Relaxed structures from a DFT study of Mo on Si's site in SiC (P63mc)

They can include metastable forms and reference structures, such as a clean host or a free molecule. Learned potentials proposed many of the starting structures, and made any amorphous part.

A periodic cell (C200MoSi199, charge +2), relaxed in HSE06:
400
Lattice="15.3638 0 0 -7.6819 13.3055 0 0 0 20.1123" pbc="T T T"
C 0 0.003 1.883
C 3.063 0.004 1.882
C 6.092 0.031 1.869
C 9.271 0.031 1.869
C 12.301 0.004 1.882
C -1.536 2.662 1.884
C 1.535 2.662 1.884
C 4.601 2.668 1.882
C 7.682 2.668 1.885
C 10.762 2.668 1.882
C -3.071 5.321 1.883
C 0 5.322 1.884
C 3.07 5.321 1.883
C 6.144 5.324 1.884
C 9.219 5.324 1.884
C -1.539 7.974 1.882
C 1.538 7.974 1.882
C 4.61 7.982 1.884
C 7.682 7.984 1.885
C 10.753 7.982 1.884
C -3.079 10.641 1.885
C 0 10.583 1.869
C 3.078 10.641 1.885
C 6.147 10.645 1.884
C 9.216 10.645 1.884
Si 0 1.776 2.515
Si 3.064 1.779 2.518
Si 6.135 1.834 2.53
Si 9.228 1.834 2.53
Si 12.299 1.779 2.518
Si -1.535 4.435 2.515
Si 1.535 4.435 2.515
Si 4.606 4.447 2.517
Si 10.757 4.447 2.517
Si 7.682 4.454 2.517
Si -3.082 7.089 2.517
Si 0 7.087 2.518
Si 3.081 7.089 2.517
Si 6.148 7.098 2.516
Si 9.215 7.098 2.516
Si -4.625 9.749 2.517
Si -1.584 9.719 2.53
Si 1.583 9.719 2.53
Si 4.625 9.749 2.517
Si 7.682 9.755 2.516
Si -6.157 12.415 2.517
Si -3.13 12.398 2.53
Mo 0 12.419 2.51
Si 3.129 12.398 2.531
Si 6.156 12.415 2.517
C 0 1.774 4.406
C 3.071 1.775 4.407
C 6.142 1.783 4.41
C 9.221 1.783 4.41
C 12.292 1.775 4.407
C -1.537 4.436 4.406
C 1.536 4.436 4.406
C 4.609 4.439 4.406
C 7.682 4.437 4.407
C 10.755 4.439 4.406
C -3.076 7.095 4.406
C 0 7.096 4.407
C 3.075 7.095 4.406
C 6.146 7.097 4.406
C 9.217 7.097 4.406
C -4.611 9.757 4.407
C -1.543 9.751 4.41
C 1.542 9.751 4.41
C 4.61 9.757 4.407
C 7.682 9.757 4.406
C -6.149 12.418 4.406
C -3.082 12.417 4.41
C 0 12.419 4.435
C 3.081 12.417 4.41
C 6.148 12.418 4.406
Si 0 0.003 5.033
Si 3.055 0.006 5.038
Si 12.308 0.006 5.038
Si -1.533 2.664 5.032
Si 1.532 2.664 5.032
Si 4.595 2.674 5.038
Si 7.682 2.675 5.042
Si 10.768 2.674 5.038
Si -3.071 5.321 5.033
Si 0 5.318 5.032
Si 3.071 5.321 5.033
Si 6.144 5.327 5.033
Si 9.219 5.327 5.033
Si -1.541 7.966 5.038
Si 1.54 7.966 5.038
Si 4.612 7.981 5.033
Si 7.682 7.984 5.032
Si 10.751 7.981 5.033
Si -3.085 10.638 5.042
Si 3.084 10.638 5.042
Si 6.149 10.644 5.033
Si 9.214 10.644 5.033
Si 6.089 0.033 5.052
Si 9.274 0.033 5.052
Si 0 10.58 5.052
C 0 0 6.915
C 3.071 0 6.916
C 6.145 0 6.915
C 9.218 0 6.915
C 12.292 0 6.916
C -1.536 2.662 6.915
C 1.536 2.662 6.915
C 4.608 2.663 6.916
C 7.682 2.663 6.917
C 10.755 2.663 6.916
C -3.073 5.323 6.915
C 0 5.322 6.915
C 3.073 5.323 6.915
C 6.145 5.323 6.915
C 9.218 5.323 6.915
C -4.61 7.983 6.915
C -1.537 7.982 6.916
C 1.537 7.982 6.916
C 4.609 7.983 6.915
C 7.682 7.984 6.914
C -6.146 10.644 6.915
C -3.075 10.644 6.917
C 0 10.645 6.915
C 3.074 10.644 6.917
C 6.146 10.644 6.915
Si 1.533 0.889 7.549
Si 7.682 0.894 7.55
Si 13.831 0.889 7.549
Si 0 3.549 7.547
Si 3.069 3.551 7.549
Si 6.143 3.553 7.549
Si 9.22 3.553 7.549
Si 12.294 3.551 7.549
Si -1.537 6.206 7.549
Si 1.536 6.206 7.549
Si 4.609 6.21 7.547
Si 7.682 6.211 7.547
Si 10.754 6.21 7.547
Si -3.076 8.867 7.549
Si 3.075 8.867 7.549
Si 6.146 8.87 7.547
Si 9.217 8.87 7.547
Si -4.614 11.531 7.549
Si -1.543 11.528 7.55
Si 1.542 11.528 7.55
Si 4.614 11.531 7.549
Si 7.682 11.532 7.547
Si 4.599 0.893 7.552
Si 10.764 0.893 7.552
Si 0 8.86 7.552
C 1.536 0.888 9.436
C 4.609 0.887 9.436
C 7.682 0.887 9.433
C 10.754 0.887 9.436
C 13.827 0.888 9.436
C 0 3.549 9.436
C 3.072 3.549 9.436
C 6.145 3.549 9.436
C 9.218 3.549 9.436
C 12.291 3.549 9.436
C -1.537 6.209 9.436
C 1.536 6.209 9.436
C 4.609 6.21 9.435
C 7.682 6.21 9.435
C 10.754 6.21 9.435
C -3.073 8.871 9.436
C 0 8.871 9.436
C 3.073 8.871 9.436
C 6.145 8.871 9.435
C 9.218 8.871 9.435
C -4.61 11.532 9.436
C -1.536 11.532 9.433
C 1.536 11.532 9.433
C 4.609 11.532 9.436
C 7.682 11.532 9.435
Si 0 0 10.059
Si 3.071 0 10.059
Si 6.145 0.001 10.059
Si 9.218 0.001 10.059
Si 12.293 0 10.059
Si -1.536 2.662 10.059
Si 1.535 2.662 10.059
Si 4.608 2.663 10.059
Si 7.682 2.664 10.058
Si 10.755 2.663 10.059
Si -3.073 5.323 10.059
Si 0 5.322 10.059
Si 3.073 5.323 10.059
Si 6.145 5.324 10.058
Si 9.218 5.324 10.058
Si -1.538 7.982 10.059
Si 1.537 7.982 10.059
Si 4.61 7.983 10.058
Si 7.682 7.984 10.058
Si 10.753 7.983 10.058
Si -3.075 10.644 10.058
Si 0 10.644 10.059
Si 3.074 10.644 10.058
Si 6.146 10.644 10.058
Si 9.217 10.644 10.058
C 0 0 11.943
C 3.072 0.001 11.942
C 6.145 0 11.941
C 9.218 0 11.941
C 12.291 0.001 11.942
C -1.537 2.662 11.943
C 1.536 2.662 11.943
C 4.609 2.661 11.942
C 7.682 2.661 11.942
C 10.755 2.661 11.942
C -3.073 5.323 11.943
C 0 5.322 11.943
C 3.072 5.323 11.943
C 6.145 5.323 11.942
C 9.218 5.323 11.942
C -4.61 7.984 11.942
C -1.537 7.984 11.942
C 1.536 7.984 11.942
C 4.609 7.984 11.942
C 7.682 7.984 11.942
C -6.146 10.645 11.942
C -3.073 10.645 11.942
C 0 10.645 11.941
C 3.072 10.645 11.942
C 6.145 10.645 11.942
Si 0 1.774 12.571
Si 3.072 1.775 12.57
Si 6.145 1.775 12.569
Si 9.218 1.775 12.569
Si 12.291 1.775 12.57
Si -1.537 4.436 12.571
Si 1.536 4.436 12.571
Si 4.609 4.436 12.57
Si 7.682 4.437 12.569
Si 10.754 4.436 12.57
Si -3.074 7.096 12.57
Si 0 7.096 12.57
Si 3.073 7.096 12.57
Si 6.146 7.097 12.57
Si 9.218 7.097 12.57
Si -4.61 9.757 12.57
Si -1.537 9.757 12.569
Si 1.537 9.757 12.569
Si 4.61 9.757 12.57
Si 7.682 9.757 12.57
Si -6.146 12.419 12.57
Si -3.074 12.419 12.569
Si 0 12.419 12.568
Si 3.073 12.419 12.569
Si 6.146 12.419 12.57
C 0 1.774 14.462
C 3.072 1.775 14.462
C 6.145 1.775 14.461
C 9.218 1.775 14.461
C 12.291 1.775 14.462
C -1.537 4.436 14.462
C 1.536 4.436 14.462
C 4.609 4.436 14.462
C 7.682 4.436 14.462
C 10.754 4.436 14.462
C -3.073 7.097 14.462
C 0 7.097 14.462
C 3.073 7.097 14.462
C 6.145 7.097 14.462
C 9.218 7.097 14.462
C -4.61 9.757 14.462
C -1.537 9.757 14.461
C 1.536 9.757 14.461
C 4.61 9.757 14.462
C 7.682 9.758 14.462
C -6.146 12.419 14.462
C -3.074 12.419 14.461
C 0 12.419 14.461
C 3.073 12.419 14.461
C 6.145 12.419 14.462
Si 0 0.001 15.08
Si 3.071 0.001 15.078
Si 6.144 0.001 15.074
Si 9.219 0.001 15.074
Si 12.292 0.001 15.078
Si -1.536 2.662 15.08
Si 1.535 2.662 15.08
Si 4.608 2.663 15.078
Si 7.682 2.664 15.077
Si 10.755 2.663 15.078
Si -3.073 5.322 15.08
Si 0 5.322 15.08
Si 3.072 5.322 15.08
Si 6.145 5.323 15.08
Si 9.218 5.323 15.08
Si -4.61 7.983 15.08
Si -1.537 7.982 15.078
Si 1.537 7.982 15.078
Si 4.609 7.983 15.08
Si 7.682 7.984 15.081
Si -6.147 10.645 15.08
Si -3.075 10.644 15.077
Si 0 10.643 15.074
Si 3.074 10.644 15.077
Si 6.146 10.645 15.08
C 0 0 16.969
C 3.071 0 16.968
C 6.144 0.001 16.968
C 9.219 0.001 16.968
C 12.292 0 16.968
C -1.536 2.662 16.969
C 1.536 2.662 16.969
C 4.608 2.663 16.968
C 7.682 2.664 16.967
C 10.755 2.663 16.968
C -3.073 5.323 16.969
C 0 5.322 16.969
C 3.073 5.323 16.969
C 6.145 5.323 16.969
C 9.218 5.323 16.969
C -4.61 7.983 16.969
C -1.538 7.983 16.968
C 1.537 7.983 16.968
C 4.609 7.983 16.969
C 7.682 7.984 16.969
C -6.146 10.644 16.969
C -3.075 10.643 16.967
C 0 10.643 16.968
C 3.075 10.643 16.967
C 6.146 10.644 16.969
Si 1.534 0.889 17.593
Si 4.603 0.891 17.582
Si 7.682 0.893 17.577
Si 10.76 0.891 17.582
Si 13.829 0.889 17.593
Si 0 3.549 17.594
Si 3.07 3.55 17.593
Si 12.293 3.55 17.593
Si 6.144 3.551 17.592
Si 9.219 3.551 17.592
Si -1.537 6.207 17.593
Si 1.536 6.207 17.593
Si 4.609 6.21 17.594
Si 7.682 6.211 17.595
Si 10.754 6.21 17.594
Si -3.075 8.868 17.592
Si 0 8.864 17.582
Si 3.074 8.868 17.592
Si 6.146 8.87 17.595
Si 9.217 8.87 17.595
Si -4.613 11.531 17.592
Si -1.541 11.529 17.577
Si 1.541 11.529 17.577
Si 4.612 11.531 17.592
Si 7.682 11.532 17.594
C 1.535 0.889 19.488
C 4.602 0.891 19.485
C 7.682 0.891 19.483
C 10.761 0.891 19.485
C 13.828 0.888 19.488
C 0 3.549 19.489
C 3.071 3.549 19.488
C 6.145 3.549 19.489
C 9.218 3.549 19.489
C 12.292 3.549 19.488
C -1.536 6.208 19.488
C 1.536 6.208 19.488
C 4.608 6.209 19.489
C 7.682 6.21 19.49
C 10.755 6.209 19.489
C -3.073 8.87 19.489
C 0 8.863 19.485
C 3.073 8.87 19.489
C 6.145 8.871 19.49
C 9.218 8.871 19.49
C -4.61 11.532 19.489
C -1.54 11.53 19.483
C 1.539 11.53 19.483
C 4.609 11.532 19.489
C 7.682 11.532 19.489
Si 6.137 0.005 20.043
Si 9.226 0.005 20.043
Si 0 10.636 20.043
Si 0 0 20.107
Si 3.064 -0.001 20.103
Si 12.3 -0.001 20.103
Si -1.535 2.662 20.108
Si 1.535 2.662 20.108
Si 4.606 2.67 20.103
Si 7.682 2.673 20.102
Si 10.757 2.67 20.103
Si -3.073 5.323 20.107
Si 0 5.321 20.108
Si 3.073 5.323 20.107
Si 6.145 5.327 20.108
Si 9.218 5.327 20.108
Si -1.543 7.977 20.103
Si 1.542 7.977 20.103
Si 4.612 7.982 20.108
Si 7.682 7.984 20.109
Si 10.751 7.982 20.108
Si -3.083 10.639 20.102
Si 3.083 10.639 20.102
Si 6.149 10.643 20.108
Si 9.214 10.643 20.108

A periodic cell (C200MoSi199, charge +1, net moment 1 μB), relaxed in HSE06:
400
Lattice="15.3638 0 0 -7.6819 13.3055 0 0 0 20.1123" pbc="T T T"
Si -0.001 0 -0.001
Si 3.072 0 -0.002
Si 6.145 0 -0.002
Si 12.29 0 -0.001
Si -1.537 2.662 -0.001
Si 1.536 2.662 -0.001
Si 4.609 2.662 -0.002
Si 7.682 2.662 -0.002
Si 10.754 2.662 -0.001
Si -3.073 5.323 -0.001
Si -0.001 5.323 -0.001
Si 3.072 5.323 -0.002
Si 6.146 5.323 -0.002
Si 9.218 5.322 -0.002
Si -4.609 7.983 -0.002
Si 1.536 7.984 -0.002
Si 4.609 7.984 -0.002
Si 7.682 7.983 -0.002
Si -6.146 10.645 -0.002
Si -3.073 10.645 -0.002
Si 3.072 10.644 -0.002
Si 6.144 10.644 -0.002
C 0 0 1.887
C 3.073 0 1.886
C 6.146 0 1.885
C 9.219 0 1.884
C 12.291 0 1.885
C -1.537 2.661 1.886
C 1.536 2.661 1.887
C 4.609 2.661 1.886
C 7.683 2.661 1.884
C 10.755 2.661 1.885
C -3.073 5.322 1.885
C 0 5.322 1.885
C 3.072 5.323 1.884
C 6.146 5.322 1.884
C 9.219 5.322 1.885
C -4.609 7.983 1.884
C -1.536 7.983 1.884
C 1.537 7.983 1.884
C 4.609 7.983 1.885
C 7.682 7.983 1.884
C -6.146 10.645 1.886
C -3.072 10.645 1.885
C 0.001 10.644 1.883
C 3.073 10.644 1.884
C 6.145 10.645 1.884
Si -0.001 1.775 2.512
Si 3.073 1.774 2.512
Si 6.147 1.775 2.51
Si 9.219 1.774 2.512
Si 12.291 1.774 2.512
Si -1.537 4.436 2.512
Si 1.536 4.436 2.511
Si 4.609 4.437 2.509
Si 7.682 4.435 2.511
Si 10.755 4.435 2.512
Si -3.072 7.096 2.512
Si 0.001 7.096 2.511
Si 3.073 7.097 2.512
Si 6.145 7.096 2.511
Si 9.218 7.096 2.511
Si -4.609 9.756 2.51
Si -1.534 9.756 2.509
Si 1.537 9.757 2.511
Si 4.609 9.757 2.512
Si 7.68 9.756 2.509
Si -6.145 12.419 2.512
Si -3.073 12.419 2.511
Si 0.002 12.417 2.509
Si 3.073 12.418 2.511
Si 6.145 12.418 2.511
C 0 1.774 4.406
C 3.073 1.773 4.41
C 6.147 1.774 4.403
C 9.219 1.773 4.405
C 12.292 1.774 4.406
C -1.536 4.435 4.406
C 1.537 4.436 4.405
C 4.61 4.438 4.401
C 7.683 4.435 4.405
C 10.755 4.435 4.405
C -3.072 7.096 4.405
C 0.002 7.096 4.404
C 3.074 7.097 4.404
C 6.146 7.096 4.404
C 9.219 7.096 4.405
C -4.608 9.756 4.403
C -1.532 9.755 4.401
C 1.538 9.756 4.404
C 4.609 9.757 4.404
C 7.68 9.756 4.401
C -6.145 12.419 4.41
C -3.073 12.418 4.409
C 0.004 12.416 4.401
C 3.074 12.417 4.404
C 6.145 12.417 4.405
Si 3.073 0 5.023
Si 9.221 -0.001 5.022
Si 12.29 0 5.023
Si 15.36 0 5.019
Si -1.538 2.662 5.025
Si 1.535 2.665 5.019
Si 4.612 2.667 5.014
Si 7.684 2.662 5.023
Si 10.755 2.661 5.025
Si -3.073 5.322 5.025
Si 0 5.323 5.023
Si 3.074 5.324 5.023
Si 6.147 5.324 5.022
Si 9.219 5.322 5.024
Si -4.608 7.981 5.023
Si -1.534 7.981 5.022
Si 1.538 7.983 5.024
Si 4.61 7.983 5.024
Si 7.682 7.982 5.022
Si -3.067 10.638 5.014
Si 0.003 10.643 5.022
Si 3.074 10.644 5.024
Si 6.144 10.643 5.023
Si 9.215 10.639 5.014
Si -1.528 13.304 5.014
C 3.075 -0.001 6.945
C -1.537 2.661 6.914
C 1.535 2.668 6.912
C 4.612 2.672 6.901
C 7.684 2.661 6.912
C 10.755 2.661 6.912
C -3.072 5.322 6.912
C 0.001 5.324 6.911
C 3.074 5.323 6.912
C 6.147 5.324 6.91
C 9.219 5.322 6.912
C -4.608 7.982 6.912
C -1.532 7.981 6.91
C 1.539 7.983 6.912
C 4.61 7.983 6.912
C 7.681 7.982 6.91
C -3.062 10.635 6.902
C 0.004 10.642 6.91
C 3.075 10.643 6.912
C 6.145 10.643 6.912
C 9.211 10.637 6.901
C -1.523 13.301 6.902
C 1.541 13.303 6.909
C 4.608 13.304 6.911
C 7.676 13.304 6.912
Si 1.513 0.901 7.512
Si 4.643 0.905 7.499
Si 7.694 0.887 7.536
Si 10.756 0.887 7.539
Si 13.818 0.889 7.54
Si 9.221 3.549 7.54
Si 12.289 3.549 7.541
Si -0.006 3.556 7.54
Si 3.075 3.553 7.536
Si 6.152 3.554 7.535
Si -1.536 6.209 7.539
Si 1.537 6.211 7.54
Si 4.611 6.211 7.539
Si 7.683 6.209 7.539
Si 10.755 6.207 7.54
Si -3.067 8.86 7.536
Si 0.003 8.868 7.539
Si 3.074 8.87 7.54
Si 6.145 8.868 7.539
Si 9.217 8.862 7.535
Si -4.607 11.494 7.499
Si -1.529 11.527 7.535
Si 1.54 11.53 7.539
Si 4.608 11.53 7.54
Si 7.678 11.527 7.536
C 4.719 0.927 9.388
C 7.706 0.888 9.43
C 10.755 0.889 9.432
C 13.803 0.891 9.434
C 1.424 0.953 9.426
C 9.22 3.549 9.433
C -0.015 3.568 9.434
C 3.075 3.55 9.432
C 6.155 3.558 9.43
C 12.288 3.55 9.433
C -1.538 6.209 9.432
C 1.537 6.21 9.434
C 4.611 6.21 9.433
C 7.684 6.208 9.431
C 10.754 6.207 9.433
C -3.061 8.849 9.43
C 0.004 8.867 9.433
C 3.075 8.869 9.433
C 6.146 8.868 9.433
C 9.215 8.857 9.43
C -4.588 11.416 9.389
C -1.526 11.526 9.432
C 1.542 11.53 9.433
C 4.609 11.531 9.434
C 7.682 11.529 9.432
Mo 3.063 0.005 9.976
Si 1.519 2.719 10.071
Si 4.623 2.698 10.064
Si 7.69 2.663 10.056
Si 10.754 2.662 10.056
Si 13.818 2.667 10.059
Si -3.074 5.323 10.056
Si -0.005 5.336 10.059
Si 3.075 5.333 10.057
Si 6.149 5.331 10.057
Si 9.219 5.322 10.055
Si -1.526 7.974 10.057
Si 1.54 7.983 10.056
Si 4.609 7.984 10.056
Si 7.676 7.976 10.057
Si 10.757 7.975 10.056
Si -3.033 10.603 10.066
Si 0.014 10.637 10.056
Si 3.075 10.641 10.056
Si 6.138 10.638 10.057
Si 9.193 10.614 10.064
Si -1.482 13.293 10.065
Si 1.549 13.302 10.057
Si 4.595 13.303 10.059
Si 7.624 13.293 10.07
C 6.148 0 11.943
C 9.218 -0.001 11.943
C 12.286 0 11.944
C 15.351 -0.001 11.948
C 1.531 2.673 11.948
C 4.612 2.665 11.941
C 7.682 2.661 11.94
C 10.754 2.662 11.941
C 13.825 2.663 11.942
C -3.074 5.323 11.941
C -0.002 5.327 11.944
C 3.073 5.324 11.942
C 6.146 5.324 11.941
C 9.218 5.322 11.941
C -4.609 7.983 11.94
C -1.536 7.984 11.943
C 1.537 7.984 11.942
C 4.609 7.983 11.942
C 7.681 7.982 11.941
C -3.071 10.642 11.943
C 0.001 10.644 11.942
C 3.073 10.644 11.942
C 6.144 10.644 11.942
C 9.216 10.64 11.941
C 3.048 0.014 11.984
Si -0.007 1.778 12.577
Si 3.071 1.807 12.588
Si 6.15 1.778 12.574
Si 9.219 1.774 12.573
Si 12.287 1.775 12.574
Si -1.539 4.438 12.574
Si 1.533 4.449 12.58
Si 4.611 4.445 12.576
Si 7.683 4.437 12.572
Si 10.754 4.436 12.572
Si -3.072 7.096 12.573
Si 0 7.099 12.575
Si 3.073 7.099 12.574
Si 6.144 7.097 12.574
Si 9.218 7.095 12.572
Si -4.61 9.752 12.574
Si -1.53 9.753 12.577
Si 1.538 9.756 12.574
Si 4.607 9.756 12.574
Si 7.675 9.751 12.576
Si -6.175 12.403 12.589
Si -3.057 12.41 12.575
Si 0.007 12.415 12.577
Si 3.07 12.417 12.575
Si 6.132 12.415 12.58
C -0.002 1.775 14.465
C 3.07 1.782 14.47
C 6.144 1.776 14.462
C 9.217 1.774 14.462
C 12.29 1.774 14.463
C -1.537 4.436 14.463
C 1.534 4.44 14.467
C 4.608 4.437 14.464
C 7.681 4.436 14.462
C 10.754 4.436 14.462
C -3.074 7.097 14.463
C -0.001 7.098 14.465
C 3.072 7.097 14.463
C 6.145 7.097 14.463
C 9.218 7.097 14.462
C -4.611 9.758 14.462
C -1.537 9.758 14.465
C 1.536 9.758 14.464
C 4.608 9.757 14.463
C 7.68 9.757 14.464
C -6.154 12.417 14.471
C -3.077 12.421 14.46
C -0.001 12.419 14.464
C 3.07 12.418 14.465
C 6.141 12.418 14.466
Si 3.068 0.003 15.085
Si 6.146 0.003 15.086
Si 9.218 0.001 15.087
Si 12.287 0.001 15.088
Si 15.356 0.002 15.091
Si 1.531 2.667 15.091
Si 4.611 2.666 15.09
Si 7.682 2.663 15.086
Si 10.753 2.662 15.085
Si 13.824 2.663 15.087
Si -3.074 5.323 15.086
Si -0.003 5.325 15.088
Si 3.072 5.325 15.088
Si 6.146 5.324 15.086
Si 9.218 5.322 15.085
Si -1.538 7.983 15.087
Si 1.536 7.984 15.087
Si 4.608 7.984 15.086
Si 7.681 7.982 15.086
Si 10.754 7.982 15.086
Si -3.075 10.643 15.086
Si 0 10.644 15.088
Si 3.072 10.644 15.087
Si 6.142 10.644 15.088
Si 9.215 10.641 15.09
C 3.071 0.001 16.968
C 6.143 0.001 16.969
C 9.217 0.001 16.971
C 12.289 0.001 16.972
C 15.361 0.001 16.973
C -1.538 2.662 16.971
C 1.534 2.663 16.973
C 4.608 2.662 16.972
C 7.681 2.662 16.97
C 10.754 2.662 16.97
C -3.074 5.323 16.97
C -0.002 5.323 16.972
C 3.072 5.323 16.971
C 6.145 5.323 16.97
C 9.218 5.323 16.969
C -4.61 7.984 16.97
C -1.538 7.984 16.971
C 1.536 7.984 16.971
C 4.609 7.984 16.97
C 7.681 7.984 16.97
C -6.147 10.644 16.972
C -3.074 10.646 16.969
C -0.001 10.645 16.971
C 3.072 10.645 16.971
C 6.145 10.645 16.971
Si 1.534 0.888 17.601
Si 4.608 0.888 17.599
Si 7.681 0.888 17.599
Si 10.753 0.888 17.6
Si 13.825 0.888 17.601
Si -0.002 3.55 17.601
Si 3.072 3.55 17.601
Si 6.146 3.549 17.6
Si 9.218 3.549 17.599
Si 12.289 3.549 17.6
Si -1.538 6.21 17.6
Si 1.535 6.21 17.6
Si 4.609 6.21 17.6
Si 7.682 6.209 17.599
Si 10.754 6.209 17.599
Si -3.074 8.871 17.599
Si -0.001 8.871 17.6
Si 3.072 8.871 17.6
Si 6.145 8.87 17.6
Si 9.217 8.87 17.6
Si -4.611 11.532 17.599
Si -1.537 11.532 17.599
Si 1.536 11.532 17.6
Si 4.608 11.532 17.6
Si 7.68 11.532 17.601
C 1.536 0.887 19.491
C 4.608 0.887 19.49
C 7.681 0.887 19.49
C 10.754 0.888 19.49
C 13.827 0.888 19.492
C -0.001 3.549 19.492
C 3.072 3.549 19.491
C 6.145 3.548 19.491
C 9.218 3.548 19.49
C 12.29 3.549 19.491
C -1.537 6.21 19.491
C 1.536 6.21 19.491
C 4.609 6.21 19.49
C 7.682 6.209 19.49
C 10.754 6.21 19.49
C -3.073 8.871 19.49
C 0 8.87 19.49
C 3.073 8.871 19.49
C 6.145 8.871 19.49
C 9.218 8.871 19.491
C -4.61 11.532 19.49
C -1.537 11.532 19.49
C 1.536 11.532 19.49
C 4.609 11.532 19.491
C 7.681 11.532 19.491
Si 9.218 0 20.11
Si -1.537 7.983 20.11
Si 0 10.644 20.109
